Relaxed point defects in PAs4In5 (P21)

Each is one defect in a periodic cell, named by the atoms that it adds and removes. Nearby atoms may have rearranged, and its site needn't be the most stable one. Unless it was free, the lattice is the bulk crystal's, which may come from another functional.

P in place of one In atom (As24In29P7, charge +2), relaxed in r2SCAN:
60
Lattice="-7.4133 -7.0345 -0.0003 3.705 -7.0345 -10.7035 3.7083 -7.0345 10.7038" pbc="T T T"
P -2.464 -14.002 -8.56
P -2.459 -11.741 -8.569
As 2.723 -7.818 -8.59
As -1.372 -14.842 -6.618
As 1.287 -11.382 -6.453
In -1.235 -10.653 -6.476
As -1.214 -7.985 -6.474
In 1.281 -7.042 -6.384
As -2.454 -11.4 -4.275
As 4.962 -11.38 -4.315
In -4.95 -10.544 -4.271
In -2.424 -7.082 -4.252
In -2.532 -14.026 -4.229
In 2.46 -10.56 -4.236
As 2.419 -7.917 -4.203
In -1.249 -17.493 -2.169
P -1.239 -14.93 -2.191
In -1.242 -3.439 -2.208
In 1.2 -14.12 -2.101
As 1.223 -11.466 -2.094
In -1.224 -10.481 -2.126
P -1.299 -7.905 -2.107
In 1.116 -7.005 -2.065
As 1.227 -4.346 -2.092
In -2.457 -14.101 -0.061
In 5 -14.068 -0.1
In 2.484 -17.684 0.03
As -2.469 -11.431 -0.001
As 4.947 -11.435 -0.033
In 2.443 -10.573 0.049
As 2.462 -7.93 -0.006
In -2.447 -6.982 0.011
As -2.405 -4.339 0.001
As 2.502 -15.016 0.058
In -4.967 -10.562 0.094
As -5.068 -7.808 0.187
In -1.205 -17.698 2.126
As -1.189 -15.02 2.108
In 1.242 -13.999 2.149
P 1.246 -11.441 2.142
In -1.173 -10.595 2.122
As -1.206 -7.943 2.105
P 1.266 -4.451 2.14
In -1.083 -3.518 2.125
In 1.267 -7.025 2.152
In -4.971 -10.56 4.169
In 2.441 -10.571 4.217
In -2.459 -6.983 4.193
In -2.461 -14.097 4.28
As -2.475 -11.432 4.257
As 4.941 -11.446 4.29
As 2.466 -7.931 4.293
As 1.256 -11.464 6.394
In -1.224 -10.557 6.393
As -1.301 -7.908 6.392
In 1.205 -7.008 6.417
As -1.233 -14.939 6.483
P 2.427 -7.906 8.496
In -2.604 -14.024 8.577
As -2.488 -11.398 8.57

P in place of one In atom (As24In29P7, charge +1, atomic moments summing to 0.5 μB), loosely relaxed in r2SCAN:
60
Lattice="-7.4133 -7.0345 -0.0003 3.705 -7.0345 -10.7035 3.7083 -7.0345 10.7038" pbc="T T T"
P -2.46 -13.985 -8.551
P -2.478 -11.637 -8.566
As 2.67 -7.844 -8.599
As -1.332 -14.891 -6.551
As 1.268 -11.399 -6.451
In -1.252 -10.622 -6.495
As -1.222 -7.961 -6.453
In 1.278 -7.044 -6.417
As -2.451 -11.416 -4.285
As 4.957 -11.402 -4.304
In -4.95 -10.559 -4.275
In 2.457 -10.558 -4.253
In -2.487 -14.055 -4.243
As 2.442 -7.912 -4.234
In -2.441 -7.077 -4.243
In -1.244 -17.502 -2.166
P -1.237 -14.935 -2.173
In -1.25 -3.447 -2.186
In 1.192 -14.108 -2.11
As 1.224 -11.453 -2.099
In -1.232 -10.485 -2.141
P -1.28 -7.91 -2.119
In 1.136 -7.023 -2.096
As 1.22 -4.368 -2.099
In -2.457 -14.092 -0.06
In 4.996 -14.07 -0.078
As 2.497 -14.992 0.039
As -2.465 -11.428 -0.003
As 4.954 -11.429 -0.021
In 2.451 -10.57 0.049
As 2.46 -7.922 -0.004
In -2.469 -7.016 -0.012
As -2.427 -4.364 0.004
In 2.465 -17.656 0.052
In -4.962 -10.555 0.073
As -5.045 -7.85 0.13
In -1.182 -17.653 2.124
As -1.2 -14.987 2.107
In 1.246 -14.002 2.148
P 1.25 -11.438 2.142
In -1.17 -10.585 2.122
As -1.212 -7.933 2.105
P 1.268 -4.429 2.143
In -1.106 -3.519 2.125
In 1.257 -7.001 2.151
In -4.962 -10.559 4.197
In 2.449 -10.57 4.219
In -2.476 -7.009 4.217
In -2.463 -14.089 4.275
As -2.466 -11.432 4.262
As 4.947 -11.441 4.274
As 2.461 -7.926 4.291
As 1.255 -11.458 6.4
In -1.229 -10.562 6.411
As -1.286 -7.914 6.404
In 1.217 -7.023 6.439
As -1.244 -14.95 6.464
P 2.438 -7.911 8.518
In -2.579 -14.055 8.58
As -2.485 -11.417 8.583

In in place of one P atom (As24In31P5, charge -2), loosely relaxed in r2SCAN:
60
Lattice="-7.4133 -7.0345 -0.0003 3.705 -7.0345 -10.7035 3.7083 -7.0345 10.7038" pbc="T T T"
In -2.47 -14.147 -8.565
As 2.446 -8.013 -8.598
In -2.452 -11.474 -8.527
In 1.269 -6.985 -6.459
As -1.254 -15.06 -6.386
As 1.326 -11.457 -6.362
In -1.155 -10.488 -6.42
As -1.217 -7.825 -6.358
As -2.424 -11.433 -4.264
In -4.906 -10.573 -4.326
In 2.555 -10.568 -4.255
As 2.482 -7.919 -4.288
In -2.437 -14.081 -4.233
As 5.02 -11.472 -4.231
In -2.471 -6.973 -4.217
In -1.295 -10.46 -2.156
P -1.261 -7.897 -2.155
In 1.164 -7.075 -2.16
As 1.266 -4.436 -2.171
In -1.198 -17.537 -2.099
P -1.248 -14.954 -2.138
In 1.148 -14.031 -2.131
As 1.173 -11.387 -2.148
In -1.178 -3.453 -2.148
In -2.478 -14.067 -0.07
In -2.489 -7.066 -0.063
As -2.407 -4.424 -0.057
In 2.516 -17.542 0.006
As 2.47 -14.88 -0.041
In 4.962 -14.043 -0.026
As -2.437 -11.433 0.001
As 4.872 -11.398 -0.016
In -4.947 -10.645 0.01
In 2.395 -10.57 0.02
As -4.948 -8.029 -0.035
As 2.433 -7.912 -0.003
In -1.236 -17.525 2.094
As -1.279 -14.875 2.105
P 1.239 -11.436 2.146
In -1.167 -10.581 2.132
As -1.246 -7.929 2.116
P 1.251 -4.412 2.137
In -1.209 -3.61 2.127
In 1.237 -14.036 2.161
In 1.213 -6.971 2.152
In -4.947 -10.637 4.248
In -2.49 -14.086 4.286
As -2.448 -11.455 4.252
As 4.901 -11.381 4.259
In 2.412 -10.581 4.251
As 2.426 -7.92 4.296
In -2.507 -7.057 4.285
As -1.239 -14.954 6.436
In -1.295 -10.547 6.414
As -1.265 -7.91 6.45
As 1.209 -11.371 6.455
In 1.239 -7.078 6.509
In -2.522 -14.081 8.585
As -2.441 -11.433 8.57
P 2.472 -7.915 8.587

In in place of one P atom (As24In31P5, charge -1, atomic moments summing to 0.6 μB), loosely relaxed in r2SCAN:
60
Lattice="-7.4133 -7.0345 -0.0003 3.705 -7.0345 -10.7035 3.7083 -7.0345 10.7038" pbc="T T T"
In -2.495 -14.188 -8.599
As 2.431 -8.035 -8.61
In -2.447 -11.505 -8.548
In 1.292 -7.008 -6.464
As -1.266 -15.06 -6.416
As 1.231 -11.459 -6.42
In -1.219 -10.383 -6.373
As -1.227 -7.768 -6.368
In -2.436 -14.1 -4.257
As -2.417 -11.443 -4.265
In -4.901 -10.568 -4.279
In 2.495 -10.574 -4.293
As 2.479 -7.927 -4.29
As 4.974 -11.467 -4.246
In -2.483 -6.971 -4.198
P -1.246 -14.951 -2.156
P -1.254 -7.913 -2.159
In 1.166 -7.082 -2.162
As 1.261 -4.445 -2.152
In -1.169 -3.438 -2.165
In -1.218 -17.528 -2.114
In 1.153 -14.039 -2.144
As 1.219 -11.397 -2.129
In -1.252 -10.472 -2.143
In -2.472 -14.078 -0.084
As -4.944 -8.038 -0.051
In -2.485 -7.08 -0.069
As -2.383 -4.438 -0.081
In 2.572 -17.533 0.015
As 2.479 -14.876 -0.05
In 4.97 -14.048 -0.037
As -2.436 -11.444 -0.004
As 4.964 -11.398 0.041
In -4.947 -10.654 0.021
In 2.46 -10.567 0.044
As 2.446 -7.917 -0.009
As -1.259 -14.863 2.109
In 1.249 -14.004 2.134
P 1.246 -11.42 2.138
In -1.171 -10.576 2.128
As -1.241 -7.927 2.108
In 1.222 -6.983 2.147
P 1.249 -4.424 2.143
In -1.206 -3.629 2.113
In -1.27 -17.488 2.233
In -4.954 -10.643 4.247
In -2.484 -14.074 4.293
As -2.449 -11.445 4.262
As 4.88 -11.406 4.325
In 2.391 -10.571 4.254
As 2.437 -7.919 4.292
In -2.52 -7.071 4.266
As -1.241 -14.953 6.44
In -1.295 -10.546 6.434
As -1.273 -7.905 6.431
As 1.206 -11.373 6.458
In 1.233 -7.075 6.493
In -2.526 -14.074 8.583
As -2.46 -11.423 8.6
P 2.47 -7.904 8.57

In in place of one As atom (As23In31P6, charge -2), loosely relaxed in r2SCAN:
60
Lattice="-7.4133 -7.0345 -0.0003 3.705 -7.0345 -10.7035 3.7083 -7.0345 10.7038" pbc="T T T"
In -2.451 -13.956 -8.582
P -2.523 -11.391 -8.553
As 2.513 -7.868 -8.555
In -1.216 -10.573 -6.529
As -1.23 -14.946 -6.44
As 1.277 -11.431 -6.435
As -1.247 -7.917 -6.427
In 1.237 -6.996 -6.437
In -2.456 -14.102 -4.256
As -2.42 -11.461 -4.341
As 4.918 -11.389 -4.321
In -4.904 -10.575 -4.259
In 2.417 -10.545 -4.288
As 2.454 -7.904 -4.274
In -2.437 -7.045 -4.223
In -1.289 -17.519 -2.177
P -1.266 -14.941 -2.15
In -1.226 -10.562 -2.19
P -1.232 -8.024 -2.194
As 1.231 -4.414 -2.15
In 1.157 -14.079 -2.146
As 1.247 -11.441 -2.109
In 1.138 -7.056 -2.142
In -1.24 -3.389 -2.143
In -2.479 -14.075 -0.051
In -2.45 -7.121 -0.103
As 2.412 -14.903 -0.006
In 4.951 -14.112 -0.043
As -2.456 -11.435 -0.006
As 4.95 -11.435 0
In -4.998 -10.625 0.044
As -4.976 -7.987 -0.001
As 2.437 -7.917 0.001
In -2.456 -4.441 0.021
In 2.44 -17.567 0.059
In 2.46 -10.57 0.051
As -1.24 -14.949 2.116
In 1.23 -14.001 2.149
P 1.261 -11.441 2.131
As -1.225 -7.996 2.11
In -1.087 -3.512 2.124
In -1.216 -17.607 2.153
In -1.158 -10.615 2.154
In 1.209 -6.977 2.163
P 1.333 -4.416 2.211
In -4.876 -10.561 4.239
In 2.411 -10.558 4.22
In -2.471 -14.112 4.304
As -2.405 -11.47 4.321
As 4.915 -11.391 4.302
As 2.441 -7.912 4.298
In -2.44 -7.042 4.256
As 1.298 -11.43 6.408
As -1.241 -7.93 6.437
As -1.229 -14.957 6.468
In -1.197 -10.59 6.488
In 1.237 -6.996 6.475
P 2.471 -7.84 8.522
In -2.532 -14.045 8.603
As -2.546 -11.397 8.604

In in place of one As atom (As23In31P6, charge -1, atomic moments summing to 0.6 μB), loosely relaxed in r2SCAN:
60
Lattice="-7.4133 -7.0345 -0.0003 3.705 -7.0345 -10.7035 3.7083 -7.0345 10.7038" pbc="T T T"
In -2.429 -13.973 -8.587
As 2.502 -7.817 -8.569
P -2.535 -11.408 -8.5
In -1.217 -10.568 -6.484
As -1.234 -14.955 -6.444
As 1.278 -11.444 -6.433
As -1.253 -7.916 -6.423
In 1.22 -6.996 -6.421
In -2.457 -14.112 -4.257
As -2.42 -11.473 -4.319
As 4.965 -11.401 -4.303
In -4.89 -10.562 -4.28
In 2.463 -10.555 -4.272
As 2.458 -7.919 -4.281
In -2.443 -7.039 -4.223
In -1.231 -17.521 -2.152
P -1.255 -14.95 -2.156
In 1.159 -14.085 -2.163
In -1.226 -10.566 -2.178
P -1.232 -8.028 -2.203
As 1.266 -4.432 -2.174
As 1.249 -11.449 -2.113
In 1.143 -7.074 -2.147
In -1.17 -3.384 -2.131
In -2.471 -14.091 -0.058
In 4.956 -14.085 -0.072
In -2.473 -7.155 -0.128
As 2.424 -14.886 -0.002
As -2.454 -11.453 -0.001
As 4.954 -11.422 -0.005
In -4.988 -10.642 0.029
As -4.987 -8.007 -0.01
As 2.442 -7.919 -0.004
In -2.47 -4.462 -0.003
In 2.455 -10.568 0.053
In 2.402 -17.52 0.174
As -1.232 -14.95 2.11
P 1.258 -11.43 2.147
As -1.235 -7.995 2.084
In 1.196 -6.986 2.145
In -1.231 -17.601 2.158
In 1.231 -13.988 2.157
In -1.166 -10.619 2.151
P 1.247 -4.413 2.156
In -1.14 -3.408 2.183
In -4.929 -10.568 4.207
In 2.41 -10.557 4.244
In -2.441 -7.062 4.233
In -2.475 -14.107 4.286
As -2.445 -11.464 4.304
As 4.911 -11.396 4.305
As 2.437 -7.909 4.277
As 1.28 -11.422 6.444
As -1.237 -7.923 6.42
As -1.232 -14.948 6.453
In -1.216 -10.576 6.469
In 1.247 -7.008 6.459
P 2.481 -7.84 8.516
In -2.522 -14.05 8.594
As -2.463 -11.399 8.648

As in place of one In atom (As49In59P12, charge +2), relaxed in r2SCAN:
120
Lattice="0 -14.069 0 -11.1183 0 10.7032 -11.1216 0 -10.704" pbc="T T T"
In -9.841 -13.963 -8.609
P -9.886 -11.412 -8.584
In -12.309 -10.544 -8.567
As -12.333 -7.899 -8.59
In -12.292 -3.536 -8.56
As -12.295 -0.88 -8.57
In -9.868 -6.97 -8.55
P -9.868 -4.384 -8.547
In -8.725 -10.611 -6.471
In -8.628 -3.558 -6.475
In -13.581 -14.063 -6.435
As -13.59 -11.422 -6.44
As -8.654 -7.961 -6.413
In -13.59 -7.041 -6.436
As -13.593 -4.396 -6.441
As -8.525 -0.828 -6.414
As -5.033 -0.833 -4.379
As -17.292 -11.427 -4.292
As -9.89 -11.41 -4.265
In -12.39 -10.539 -4.27
As -4.96 -7.967 -4.27
As -12.359 -7.899 -4.267
As -17.291 -4.388 -4.29
As -9.87 -4.381 -4.305
In -4.975 -3.557 -4.296
In -12.37 -3.533 -4.279
As -12.322 -0.882 -4.285
In -9.84 -14.038 -4.177
In -4.929 -10.617 -4.216
In -17.283 -7.036 -4.231
In -9.864 -7.045 -4.237
In -17.273 -0.004 -4.213
In -16.071 -10.463 -2.169
In -16.069 -3.445 -2.155
In -6.306 -14.041 -2.119
As -13.613 -11.422 -2.111
As -6.219 -11.411 -2.082
In -8.676 -10.441 -2.131
P -16.071 -7.895 -2.141
P -8.664 -7.879 -2.138
In -6.242 -7.05 -2.139
In -13.657 -7.039 -2.137
As -13.608 -4.391 -2.117
As -6.194 -4.384 -2.117
In -8.67 -3.468 -2.141
P -16.057 -0.871 -2.104
P -8.685 -0.892 -2.107
In -13.639 0.001 -2.146
In -17.341 -14.041 -0.066
In -2.452 -7.037 -0.053
In -2.43 -14.066 -0.045
As -17.307 -11.41 -0.026
As -9.879 -11.42 0.001
As -2.462 -11.419 0
In -19.798 -10.523 0.04
In -12.367 -10.54 0.041
As -19.782 -7.881 -0.005
As -12.372 -7.895 0.006
As -4.949 -7.894 0.002
In -17.278 -7.047 -0.049
In -9.876 -7.035 -0.042
As -17.281 -4.379 0.002
As -9.886 -4.387 0.005
As -2.456 -4.388 0.003
As -19.802 -0.899 -0.033
As -12.42 -0.877 0.031
As -4.931 -0.876 -0.039
In -9.907 0 -0.017
In -4.953 -10.541 0.079
In -19.792 -3.555 0.05
In -12.383 -3.532 0.053
In -4.952 -3.53 0.058
In -6.156 -13.994 2.128
P -13.56 -11.41 2.146
P -6.17 -11.424 2.143
In -15.975 -10.617 2.087
In -8.581 -10.552 2.135
As -16.05 -7.963 2.118
As -8.626 -7.907 2.11
In -6.166 -6.956 2.15
P -13.601 -4.385 2.143
P -6.169 -4.384 2.139
In -8.583 -3.527 2.135
As -8.62 -0.878 2.111
In -13.559 -13.961 2.204
In -13.593 -6.972 2.152
In -16.019 -3.561 2.163
As -16.116 -0.829 2.236
In -4.967 -10.554 4.23
In -12.357 -10.522 4.228
In -12.37 -3.556 4.229
In -4.965 -3.522 4.229
In -9.847 -14.064 4.269
As -17.294 -11.564 4.267
As -9.877 -11.422 4.263
As -12.361 -7.884 4.294
As -4.955 -7.907 4.292
In -17.29 -7.107 4.267
In -9.862 -7.04 4.268
As -17.289 -4.459 4.264
As -9.873 -4.397 4.264
As -12.338 -0.902 4.291
As -4.947 -0.873 4.289
As -17.296 0 4.272
In -13.555 -14.043 6.421
As -13.555 -11.413 6.41
In -8.659 -10.549 6.434
As -8.653 -7.909 6.44
As -13.597 -4.385 6.414
In -8.661 -3.524 6.435
As -8.646 -0.88 6.441
In -13.591 -7.049 6.473
P -12.41 -0.873 8.534
In -9.983 -0.001 8.533
As -9.906 -11.423 8.589
In -12.361 -10.463 8.573
P -12.372 -7.897 8.558
In -9.958 -7.039 8.556
As -9.913 -4.391 8.585
In -12.375 -3.448 8.56
